Relaxed point defects in Si2IrAl8Ni8 (R3m)

Each is one defect in a periodic cell, named by the atoms that it adds and removes. Nearby atoms may have rearranged, and its site needn't be the most stable one. Unless it was free, the lattice is the bulk crystal's, which may come from another functional.

One interstitial He atom (Al32HeIr4Ni32Si8), relaxed in r2SCAN with the lattice free:
77
Lattice="-4.0523 -7.0188 0 0 14.0377 0 0 23.3961 -16.4222" pbc="T T T"
Si -2.012 22.26 -15.682
Si -4.01 25.72 -15.682
Si -0.015 25.72 -15.682
Si -2.012 29.246 -15.685
Ir -4.046 21.061 -14.852
Ir -4.031 28.08 -14.852
Ir -2.012 31.577 -14.852
Ir -2.012 24.566 -14.844
Al -4.034 16.375 -13.926
Al -2.012 19.887 -13.896
Al -4.043 23.394 -13.926
Al -2.012 26.911 -13.926
Ni -4.041 18.716 -13.198
Ni -2.012 22.23 -13.198
Ni -4.036 25.735 -13.198
Ni -2.012 29.246 -13.182
Al -4.04 14.038 -12.232
Al -2.012 17.549 -12.232
Al -4.037 21.056 -12.232
Al -2.012 24.566 -12.231
Ni -4.04 9.358 -11.44
Ni -2.012 12.87 -11.44
Ni -4.037 16.377 -11.44
Ni -2.012 19.887 -11.425
Al -4.038 11.698 -10.64
Al -2.012 15.208 -10.637
Al -4.039 18.717 -10.64
Al -2.012 22.228 -10.64
Ni -4.037 7.019 -9.77
Ni -2.012 10.529 -9.774
Ni -4.04 14.037 -9.77
Ni -2.012 17.549 -9.77
Al -4.039 9.359 -8.977
Al -2.012 12.868 -8.977
Al -4.039 16.378 -8.977
Al -2.012 19.887 -8.971
Ni -4.038 4.68 -8.147
Ni -2.012 8.189 -8.147
Ni -4.039 11.699 -8.147
Ni -2.012 15.208 -8.148
Al -4.039 7.02 -7.301
Al -2.012 10.529 -7.31
Al -4.038 14.039 -7.301
Al -2.012 17.547 -7.301
Ni -4.04 2.341 -6.51
Ni -2.012 5.85 -6.506
Ni -4.037 9.36 -6.51
Ni -2.012 12.867 -6.51
Al -4.037 4.681 -5.653
Al -2.012 8.188 -5.653
Al -4.04 11.699 -5.653
Al -2.012 15.208 -5.655
Ni -2.012 10.529 -4.85
Ni -4.038 0.001 -4.826
Ni -2.012 3.509 -4.826
Ni -4.039 7.02 -4.826
Al -4.037 2.339 -4.047
Al -2.012 5.85 -4.047
Al -4.04 9.358 -4.047
Al -2.012 12.87 -4.047
Ni -4.037 -2.34 -3.106
Ni -2.012 1.17 -3.112
Ni -4.041 4.679 -3.106
Ni -2.012 8.191 -3.106
Al -4.034 0.003 -2.351
Al -2.012 3.505 -2.351
Al -4.043 7.022 -2.351
Al -2.012 10.529 -2.399
Ni -4.051 -4.686 -1.54
Ni -2.012 -1.155 -1.54
Ni -4.026 2.333 -1.54
Ni -2.012 5.85 -1.542
Si -2.012 1.17 -0.811
Si -3.991 4.707 -0.814
Si -0.034 4.707 -0.814
Si -2.012 8.135 -0.814
He -2.012 10.529 -0.034
